Relaxed surfaces of Al7P9Zn2Na2 (Imm2)

Miller indices refer to the conventional cell with roughly a = 3.9 Å, b = 38.5 Å, c = 5.5 Å. A slab's termination, or an adsorbate's site, needn't be the most stable one. Unless it was free, the lattice is the bulk crystal's, which may come from another functional.

A (010) slab (7 Al, 2 Na, 9 P and 2 Zn atoms), relaxed in r2SCAN+rVV10:
20
Lattice="3.8962 0 0 0 5.4994 0 0 0 32.1955" pbc="T T F"
Na 0 3.373 7.494
P 1.948 1.543 8.229
Zn 0 0.534 8.947
Al 1.948 2.794 10.274
P 0 4.162 10.33
P 1.948 1.41 12.226
Al 0 0.037 12.267
Al 1.948 2.782 14.163
P 0 4.147 14.18
Al 0 0.038 16.098
P 1.948 1.403 16.098
Al 1.948 2.782 18.033
P 0 4.147 18.016
Al 0 0.037 19.928
P 1.948 1.41 19.97
Al 1.948 2.794 21.922
P 0 4.162 21.865
Zn 0 0.534 23.249
P 1.948 1.543 23.967
Na 0 3.373 24.701

A (172) slab (35 Al, 10 Na, 45 P and 10 Zn atoms), relaxed in r2SCAN+rVV10 with the first 38 atoms held:
100
Lattice="9.5376 0 0 -3.1648 20.7174 0 0 0 25.1515" pbc="T T F"
Al 6.391 1.188 10.876
P 8.769 1.206 10.874
P -0.75 19.69 11.181
Al 6.405 19.724 11.198
Al 0.058 17.465 11.506
P 2.428 17.51 11.502
Zn 6.672 10.726 11.567
P -0.673 11.443 11.568
P 2.422 9.156 11.717
Al 0.052 9.185 11.752
Na -1.198 14.186 11.889
P 5.688 15.133 11.868
Al 3.216 6.941 12.024
P 5.598 6.977 12.036
Na 1.98 12.102 12.249
P 8.769 4.75 12.328
Al 6.391 4.761 12.342
Zn 3.495 15.645 12.371
P 2.412 2.55 12.644
Al 0.034 2.546 12.652
Al 3.208 0.335 12.954
P 5.586 0.353 12.952
P 5.604 18.837 13.259
Al 3.222 18.871 13.276
Zn 3.489 9.873 13.645
P 5.682 10.591 13.647
Al 6.413 16.612 13.585
P -0.756 16.657 13.58
P -0.762 8.303 13.795
Al 6.406 8.332 13.83
P 2.505 14.281 13.946
Na 5.157 13.334 13.968
Al 0.032 6.088 14.103
P 2.415 6.124 14.115
Na -1.204 11.25 14.327
Al 3.208 3.909 14.42
P 5.586 3.897 14.406
Zn 0.312 14.792 14.449
P 5.911 13.264 7.228
Na 5.273 16.429 7.291
P -0.609 10.935 7.372
Na -0.877 14.031 7.552
P 2.63 17.048 7.553
P 2.51 8.725 7.748
Zn 3.829 12.79 7.768
Al 6.72 11.253 7.945
P 5.657 6.497 8.026
P 8.832 4.328 8.325
Al 0.277 8.99 8.252
Zn 0.619 16.982 8.341
P 2.483 2.13 8.63
Al 3.442 6.801 8.608
Al 6.608 4.578 8.906
P 2.525 20.684 9.012
Al 0.265 2.405 9.187
P 5.659 18.513 9.323
Zn 0.22 11.663 9.43
Al 3.28 18.431 9.375
Al 3.49 0.219 9.504
P 2.47 12.314 9.485
P 5.593 10.033 9.626
Al 3.203 10.056 9.586
Na 2.27 15.148 9.701
P -0.768 15.99 9.788
Al 6.362 7.787 9.864
P -0.788 7.811 9.983
Al -0.004 5.575 10.192
Na 5.302 13.098 10.16
Zn 6.524 16.622 10.245
P 2.383 5.574 10.291
Al 3.185 3.344 10.504
P 5.566 3.399 10.615
P 8.745 1.7 14.712
Al 6.355 1.665 14.781
P -0.784 20.194 15.042
Al 6.363 20.201 15.07
Zn 0.807 8.956 15.222
Al 0.03 17.987 15.404
P 2.416 17.958 15.364
Al 3.582 7.548 15.533
Al 6.748 5.412 15.702
P 5.477 15.889 15.671
Al 3.089 15.67 15.833
P 2.746 9.669 15.946
Al 0.319 3.289 15.982
P 5.815 7.499 16.024
P -0.613 13.328 16.145
Al 3.447 1.114 16.298
P -0.579 5.406 16.294
Na 2.153 12.576 16.447
Zn -2.096 14.994 16.355
P 2.536 3.222 16.589
Na 5.542 10.264 16.564
Al 3.412 19.628 16.629
P 5.656 1.012 16.944
Al 6.444 17.574 16.907
P 5.644 19.673 17.279
Al 0.453 15.047 17.378
P -0.872 17.049 17.428
P 2.599 14.96 17.962

A (110) slab (21 Al, 6 Na, 27 P and 6 Zn atoms), relaxed in r2SCAN+rVV10 with the first 22 atoms held:
60
Lattice="5.4994 0 0 -2.7497 19.266 0 0 0 26.2938" pbc="T T F"
Na 0.641 10.229 11.131
Zn 3.258 11.753 11.286
P 1.407 13.141 11.427
Al 2.785 15.064 11.623
P 1.396 16.966 11.816
Al 2.787 18.872 12.01
P 4.146 1.512 12.203
Al 0.035 3.414 12.397
P 4.157 5.337 12.592
Zn 0.508 6.725 12.733
Na 3.391 8.249 12.888
P -1.199 10.895 13.157
Al 0.058 12.905 13.361
P -1.343 14.83 13.557
Al 0.032 16.754 13.753
P -1.348 18.675 13.948
Al 2.781 1.33 14.143
P 1.406 3.254 14.339
Al 2.808 5.179 14.534
P 1.551 7.189 14.739
Na 0.641 9.835 15.008
Zn 3.258 11.359 15.162
P 1.231 13.619 7.351
P 1.238 17.393 7.802
Zn 2.829 12.331 8.146
P 3.976 1.862 8.167
Al 2.357 15.435 8.205
P 4.001 5.661 8.491
Na 3.278 8.595 8.601
Al 2.393 19.193 8.614
Al -0.378 3.672 8.933
P -1.152 11.186 9.256
Al 0.09 13.251 9.397
Zn 0.154 6.643 9.569
P -1.335 15.189 9.682
Al 0.049 17.13 9.832
P -1.325 19.056 10.092
Al 2.803 1.715 10.227
P 1.408 3.653 10.445
Al 2.867 5.562 10.603
P 1.665 7.623 10.808
P 1.402 12.761 15.317
Al 2.808 14.665 15.556
P 1.435 16.591 15.663
Al 2.815 18.503 15.947
P 4.192 1.157 16.048
Al 0.066 3.079 16.354
P 4.169 4.979 16.456
Zn 0.541 6.403 16.684
Al -0.345 12.644 16.906
Na 3.537 7.814 17.066
P -1.247 10.576 17.163
Al -0.343 16.471 17.165
Al 2.414 1.035 17.555
P -1.49 14.521 17.592
P -1.457 18.318 17.951
Al 2.438 4.879 18.085
P 1.294 2.863 18.358
Na 1.376 9.71 18.511
P 1.49 6.827 18.712

A (172) slab (35 Al, 10 Na, 45 P and 10 Zn atoms), relaxed in r2SCAN+rVV10 with the first 40 atoms held:
100
Lattice="9.5376 0 0 -3.1648 20.7174 0 0 0 25.8664" pbc="T T F"
P 5.604 18.837 11.031
Al 3.222 18.871 11.048
Zn 3.489 9.873 11.417
P 5.682 10.591 11.418
Al 6.413 16.612 11.356
P -0.756 16.657 11.352
P -0.762 8.303 11.567
Al 6.406 8.332 11.602
Na 5.157 13.334 11.739
P 2.505 14.281 11.718
Al 0.032 6.088 11.874
P 2.415 6.124 11.886
Na -1.204 11.25 12.099
Al 3.208 3.909 12.192
P 5.586 3.897 12.178
Zn 0.312 14.792 12.221
Al 6.388 1.694 12.502
P 8.766 1.697 12.494
P -0.762 20.218 12.802
Al 6.397 20.2 12.804
Al 0.039 18.018 13.126
P 2.421 17.985 13.109
Al 3.229 15.76 13.435
P 5.599 15.804 13.43
Zn 0.305 9.02 13.495
P 2.498 9.738 13.497
P 5.593 7.451 13.645
Al 3.223 7.479 13.68
Na 1.973 12.481 13.818
P -0.679 13.428 13.796
Al 6.387 5.235 13.953
P -0.768 5.271 13.965
Na 5.151 10.397 14.177
P 2.403 3.045 14.256
Al 0.024 3.056 14.27
Zn 6.666 13.94 14.299
Al 3.205 0.841 14.58
P 5.583 0.844 14.572
Al 3.214 19.347 14.883
P 5.592 19.365 14.881
P 5.911 10.006 7.244
P -0.397 7.942 7.663
P 2.568 5.621 7.895
Al 6.913 8.097 8.091
P 5.69 3.446 8.201
Zn 7.654 11.011 8.255
P 8.846 1.249 8.48
Al 0.382 5.958 8.511
Al 3.475 3.708 8.79
P -0.679 19.796 8.791
Al 6.633 1.516 9.074
P 2.529 17.656 9.164
Al 4.907 9.88 9.272
Na 2.375 12.704 9.318
P 2.647 9.2 9.384
Na -1.356 14.259 9.391
Al -2.898 20.047 9.359
Al 0.224 9.355 9.539
P -0.189 11.658 9.477
Al 3.252 6.934 9.726
P 5.668 15.2 9.664
Al 0.349 17.932 9.731
P 5.661 6.978 9.777
Al 6.398 4.708 10.053
P 8.774 4.711 10.128
Zn 3.49 15.772 10.121
Al 0.012 2.481 10.353
P 2.39 2.515 10.467
Al 3.178 0.291 10.672
P 5.56 0.35 10.773
P -0.79 17.155 15.167
Al 0.189 6.864 15.339
Al 6.357 17.144 15.265
P 2.394 14.936 15.54
Al 3.532 4.506 15.569
P -0.696 8.893 15.645
Al 0.003 14.934 15.568
Zn 6.612 8.174 15.703
Al 6.72 2.371 15.837
P 2.466 6.544 15.828
P 5.651 12.632 15.995
Al 0.302 0.257 16.149
P 5.74 4.454 16.139
Na -1.187 11.748 16.164
Na 1.892 9.775 16.385
Al 0.272 18.779 16.441
P 8.919 2.374 16.468
Zn 3.413 13.087 16.617
Al 3.399 16.643 16.742
P 2.519 0.174 16.751
Zn 4.058 7.564 17.085
P 2.492 18.74 17.065
Al 6.527 14.435 17.152
P 5.607 16.537 17.431
P -0.788 14.57 17.774
P 5.872 8.412 17.868
Zn 0.746 13.008 18.111
P 2.483 11.726 18.193
Na 6.893 5.896 18.253
Na 5.108 11.024 18.381

A (152) slab (35 Al, 10 Na, 45 P and 10 Zn atoms), relaxed in r2SCAN+rVV10 with the first 35 atoms held:
100
Lattice="9.5376 0 0 3.1895 19.9732 0 0 0 25.6152" pbc="T T F"
Na 5.151 10.085 10.878
Al 6.387 4.928 11.192
P 8.769 4.965 11.2
Al 6.393 16.924 11.196
P 8.775 16.889 11.182
P 2.403 2.781 11.722
Al 9.562 2.794 11.734
Al 9.584 14.71 11.737
P 2.415 14.754 11.728
Al 3.205 0.623 12.274
P 5.583 0.626 12.265
P 5.676 12.428 12.34
P 8.853 8.727 12.426
Zn 6.66 8.013 12.499
Na 8.328 11.489 12.46
P 2.409 6.468 12.812
Al 9.577 6.5 12.843
Zn 3.483 12.99 12.787
Al 9.568 18.429 12.804
P 11.947 18.446 12.8
Na 1.967 9.453 13.034
Al 3.203 4.297 13.348
P 5.592 16.257 13.338
P 5.586 4.334 13.356
Al 3.21 16.292 13.352
P 8.757 2.149 13.878
Al 6.379 2.162 13.89
Al 6.4 14.078 13.893
P 8.77 14.122 13.884
Al 3.211 19.965 14.429
P 5.589 19.967 14.421
P 2.492 11.797 14.496
P 5.669 8.096 14.582
Na 5.144 10.857 14.616
Zn 3.476 7.382 14.655
P 8.981 4.076 7.291
Na 5.245 13.094 7.697
P 2.7 1.903 7.768
P 2.63 13.88 7.851
P 5.852 10.085 7.971
Al 0.523 2.275 8.212
Na 8.64 10.788 8.185
P 8.901 7.795 8.266
P 8.859 19.719 8.354
Zn 3.778 9.561 8.502
Zn 10.158 13.895 8.648
Al 6.716 8.143 8.822
P 12.034 17.589 8.839
Al 3.463 0.07 8.912
P 2.56 5.673 8.888
Al 9.781 5.692 8.903
Al 7.734 3.543 9.052
Al 9.86 17.912 9.385
Al 3.14 3.517 9.474
Al 3.293 15.407 9.521
P 5.664 15.525 9.46
P 5.557 3.37 9.657
P 8.76 1.337 10.029
Al 6.31 1.17 10.075
Na 2.249 12.147 10.156
P 8.768 13.07 10.188
Zn 9.707 8.6 10.261
P 2.419 9.308 10.264
Al 3.198 7.077 10.609
P 5.602 7.092 10.639
Zn 6.527 13.735 10.578
Al 3.151 18.958 10.56
P 5.534 19.081 10.707
P 8.742 5.792 14.908
Zn 9.834 12.279 14.942
Al 6.37 5.871 15.023
Al 6.353 17.779 15.007
P 8.754 17.789 14.978
Na 8.509 8.679 15.293
P 2.43 3.641 15.522
Al 9.537 3.625 15.503
P 11.953 15.591 15.528
Al 3.5 1.621 15.62
Al 9.566 15.607 15.566
P 5.465 13.586 16.049
Al 9.96 19.412 16.088
P 5.775 1.589 16.194
Al 3.078 13.344 16.234
Al 3.457 17.35 16.608
P 12.139 19.505 16.698
Al 3.468 5.324 16.761
P 8.894 11.064 16.791
Zn 7.417 12.73 16.802
P 2.331 7.278 16.876
Zn 9.917 5.881 16.98
Al 6.471 15.357 17.112
Al 6.969 3.502 17.2
Na 2.079 10.271 17.163
P 5.687 5.375 17.292
P 5.676 17.49 17.265
Na 5.136 8.108 17.474
P 8.685 14.904 17.68
P 9.162 3.661 17.799
Al 9.984 12.883 17.82
P 2.591 12.838 18.418

A (100) slab (42 Al, 12 Na, 54 P and 12 Zn atoms), relaxed in r2SCAN+rVV10:
120
Lattice="5.4994 0 0 0 38.3346 0 0 0 24.5605" pbc="T T F"
Na 3.272 8.851 6.936
Na 3.272 29.483 6.936
P 4.099 5.729 7.149
P 4.099 32.605 7.149
P 4.058 1.89 7.198
P 4.058 36.444 7.198
P 4.287 11.394 7.281
P 4.101 15.347 7.306
P 4.118 19.167 7.345
P 4.101 22.988 7.306
P 4.287 26.941 7.281
Al 5.203 0 7.848
Al 5.193 3.786 7.799
Al 5.246 13.381 7.766
Al 5.246 24.953 7.766
Al 5.193 34.549 7.799
Al 5.229 17.24 7.952
Al 5.229 21.094 7.952
Zn 0.208 6.865 8.155
Zn 0.208 31.469 8.155
Na 0.636 10.51 9.142
Na 0.636 27.825 9.142
Al 2.85 1.937 9.236
Al 2.94 5.809 9.235
Al 2.94 32.526 9.235
Al 2.85 36.398 9.236
P 1.477 0 9.348
P 1.478 3.89 9.318
P 1.784 7.895 9.288
Zn 3.323 11.919 9.304
Al 2.877 15.293 9.325
Al 2.875 19.167 9.345
Al 2.877 23.042 9.325
Zn 3.323 26.415 9.304
P 1.784 30.439 9.288
P 1.478 34.445 9.318
P 1.475 13.377 9.397
P 1.475 24.957 9.397
P 1.507 17.234 9.467
P 1.507 21.101 9.467
P 4.203 1.927 11.213
P 4.254 5.785 11.223
P 4.254 32.55 11.223
P 4.203 36.408 11.213
Al 0.094 0 11.306
Al 0.112 3.835 11.305
Zn 0.639 7.189 11.252
P 4.359 11.35 11.33
P 4.229 15.289 11.338
P 4.22 19.167 11.342
P 4.229 23.045 11.338
P 4.359 26.985 11.33
Zn 0.639 31.146 11.252
Al 0.112 34.5 11.305
Na 3.512 8.71 11.403
Al 0.143 13.352 11.352
Al 0.103 17.226 11.395
Al 0.103 21.108 11.395
Al 0.143 24.982 11.352
Na 3.512 29.624 11.403
P 1.471 0 13.218
Al 2.853 1.941 13.165
P 1.48 3.878 13.223
Al 2.893 5.815 13.209
P 1.609 7.817 13.23
Na 0.763 10.457 13.158
Na 0.763 27.877 13.158
P 1.609 30.517 13.23
Al 2.893 32.52 13.209
P 1.48 34.457 13.223
Al 2.853 36.393 13.165
Zn 3.389 11.979 13.309
P 1.504 13.382 13.338
Al 2.862 15.333 13.256
P 1.453 17.241 13.348
Al 2.843 19.167 13.255
P 1.453 21.094 13.348
Al 2.862 23.002 13.256
P 1.504 24.952 13.338
Zn 3.389 26.356 13.309
P 4.257 1.933 15.093
P 4.257 36.401 15.093
Al 0.125 0 15.216
Al 0.127 3.874 15.236
P 4.225 5.79 15.164
P 4.227 15.277 15.243
P 4.226 19.167 15.212
P 4.227 23.057 15.243
P 4.225 32.545 15.164
Al 0.127 34.46 15.236
Zn 0.573 7.248 15.257
P 4.533 11.272 15.272
Al 0.19 13.359 15.326
Al 0.1 17.23 15.324
Al 0.1 21.104 15.324
Al 0.19 24.976 15.326
P 4.533 27.063 15.272
Zn 0.573 31.086 15.257
Na 3.385 8.658 15.419
Na 3.385 29.677 15.419
Zn 2.958 12.302 16.406
Zn 2.958 26.032 16.406
Al 2.479 1.927 16.609
Al 2.479 36.407 16.609
Al 2.454 19.167 16.712
Al 2.496 5.786 16.794
Al 2.444 15.382 16.762
Al 2.444 22.953 16.762
Al 2.496 32.549 16.794
P 1.368 0 17.216
P 1.351 3.82 17.255
P 1.537 7.773 17.28
P 1.537 30.561 17.28
P 1.351 34.514 17.255
P 1.35 13.438 17.411
P 1.309 17.277 17.362
P 1.309 21.057 17.362
P 1.35 24.897 17.411
Na 0.523 10.316 17.625
Na 0.523 28.019 17.625

A (130) slab (21 Al, 6 Na, 27 P and 6 Zn atoms), relaxed in r2SCAN+rVV10 with the first 27 atoms held:
60
Lattice="5.4994 0 0 -2.7497 20.0385 0 0 0 28.5047" pbc="T T F"
Al 2.781 1.279 11.924
Na 3.391 8.31 12.031
Al 2.785 15.241 12.107
P 1.406 3.129 12.488
P 1.396 17.07 12.665
P -1.199 10.854 12.806
Al 2.808 4.979 13.052
Al 2.787 18.902 13.224
Al 0.058 12.786 13.396
P 1.551 6.912 13.641
P 4.146 0.696 13.782
P -1.343 14.637 13.96
Al 0.035 2.525 14.34
Na 0.641 9.456 14.417
Al 0.032 16.487 14.524
P 4.157 4.373 14.904
Zn 3.258 10.922 14.864
P -1.348 18.334 15.087
Zn 0.508 5.708 15.311
P 1.407 12.256 15.271
Al 2.781 0.143 15.65
Na 3.391 7.174 15.758
Al 2.785 14.105 15.834
P 1.406 1.992 16.214
P 1.396 15.934 16.392
P -1.199 9.718 16.533
Al 2.808 3.843 16.779
P 1.229 14.661 7.631
Zn 2.813 13.204 8.121
Al 2.351 16.266 8.826
P 1.236 18.273 8.816
P -1.144 11.911 9.01
Al 0.056 13.908 9.55
P 3.951 1.819 9.922
Al 2.38 19.88 9.968
P -1.34 15.762 10.237
Na 0.656 10.724 10.621
Al 0.043 17.626 10.749
Al -0.414 3.444 11.028
P 3.927 5.473 10.966
Zn 3.315 12.099 11.077
P -1.332 19.461 11.387
P 1.397 13.396 11.516
Zn 0.138 6.189 12.138
Al -0.352 11.832 16.778
Al 2.801 17.754 17.001
P 1.569 5.835 17.312
P 1.426 19.614 17.475
Na 1.496 8.721 17.842
P -1.535 13.5 17.822
Al -0.384 15.496 17.821
Al 0.022 1.425 18.131
P 4.184 3.3 18.642
P -1.491 17.156 18.941
Al -0.362 19.172 18.901
Zn 0.553 4.753 19.079
P 1.245 0.748 20.036
Al 2.356 2.777 20.067
P 1.546 4.574 21.164
Na 4.315 4.714 21.715

A (130) slab (35 Al, 10 Na, 45 P and 10 Zn atoms), relaxed in r2SCAN+rVV10 with the first 27 atoms held:
100
Lattice="5.4994 0 0 -2.7497 20.0385 0 0 0 35.9583" pbc="T T F"
Al 2.781 0.143 15.65
Na 3.391 7.174 15.758
Al 2.785 14.105 15.834
P 1.406 1.992 16.214
P 1.396 15.934 16.392
P -1.199 9.718 16.533
Al 2.808 3.843 16.779
Al 2.787 17.766 16.951
Al 0.058 11.65 17.122
P 1.551 5.775 17.368
P 1.396 19.598 17.509
P -1.343 13.501 17.687
Al 0.035 1.388 18.067
Na 0.641 8.319 18.144
Al 0.032 15.35 18.251
P 4.157 3.237 18.631
Zn 3.258 9.785 18.59
P -1.348 17.198 18.814
Zn 0.508 4.572 19.037
P 1.407 11.12 18.997
Al 0.032 19.045 19.377
Na 3.391 6.037 19.484
Al 2.785 12.969 19.561
P 1.406 0.856 19.941
P 1.396 14.797 20.119
P 4.301 8.581 20.26
Al 2.808 2.707 20.505
P 1.209 14.681 7.603
Zn 2.795 13.223 8.084
Al 2.325 16.267 8.827
P 1.206 18.273 8.814
P -1.162 11.926 8.973
Al 0.034 13.927 9.521
P 3.957 1.812 9.883
Al 2.366 19.856 9.975
P -1.37 15.762 10.244
Na 0.659 10.75 10.58
Al 0.01 17.629 10.745
P 4.007 5.478 10.925
Al -0.4 3.422 11
Zn 3.292 12.113 11.037
P -1.363 19.452 11.421
P 1.383 13.409 11.477
Na 3.468 8.264 11.808
Al 2.772 1.279 11.863
Al 2.767 15.229 12.131
Zn 0.187 6.153 12.186
P 1.389 3.136 12.492
P -1.232 10.824 12.728
P 1.359 17.064 12.656
Al 2.866 4.977 12.97
Al 0.065 12.768 13.346
Al 2.755 18.873 13.278
P 1.663 6.969 13.588
P 4.116 0.707 13.763
P -1.345 14.609 13.954
Al 0.027 2.5 14.375
Na 0.628 9.513 14.408
Al 0.026 16.466 14.528
Zn 3.272 10.913 14.838
P 4.173 4.396 14.867
P -1.346 18.325 15.095
P 1.407 12.246 15.241
Zn 0.551 5.725 15.314
Al 2.778 16.64 20.687
Al 0.06 10.51 20.862
P 1.57 4.655 21.073
P 1.407 18.487 21.21
P -1.36 12.354 21.416
Al 0.035 0.281 21.825
Al 0.006 14.233 21.949
Na 0.542 7.117 21.965
P 4.156 2.125 22.35
Zn 3.278 8.508 22.362
P -1.361 16.083 22.534
P 1.418 9.925 22.733
Zn 0.541 3.43 22.775
Al 0.011 17.973 23.063
Na 3.564 4.848 23.344
Al 2.787 11.785 23.332
P -1.341 19.82 23.682
P 1.416 13.666 23.783
P 4.269 7.457 24.215
Al 2.812 1.68 24.293
Al -0.345 9.565 24.264
Al 2.785 15.501 24.438
P 1.546 3.631 24.807
P 1.412 17.372 24.886
Al -0.361 13.264 25.234
P -1.498 11.259 25.297
Na 1.541 6.492 25.354
Al 2.766 19.213 25.57
P 4.189 1.05 26.125
Al -0.369 16.93 26.322
P -1.486 14.906 26.362
Zn 0.566 2.506 26.567
Al 2.354 0.504 27.53
P -1.519 18.522 27.478
P 1.554 2.292 28.653
Na 4.32 2.418 29.189
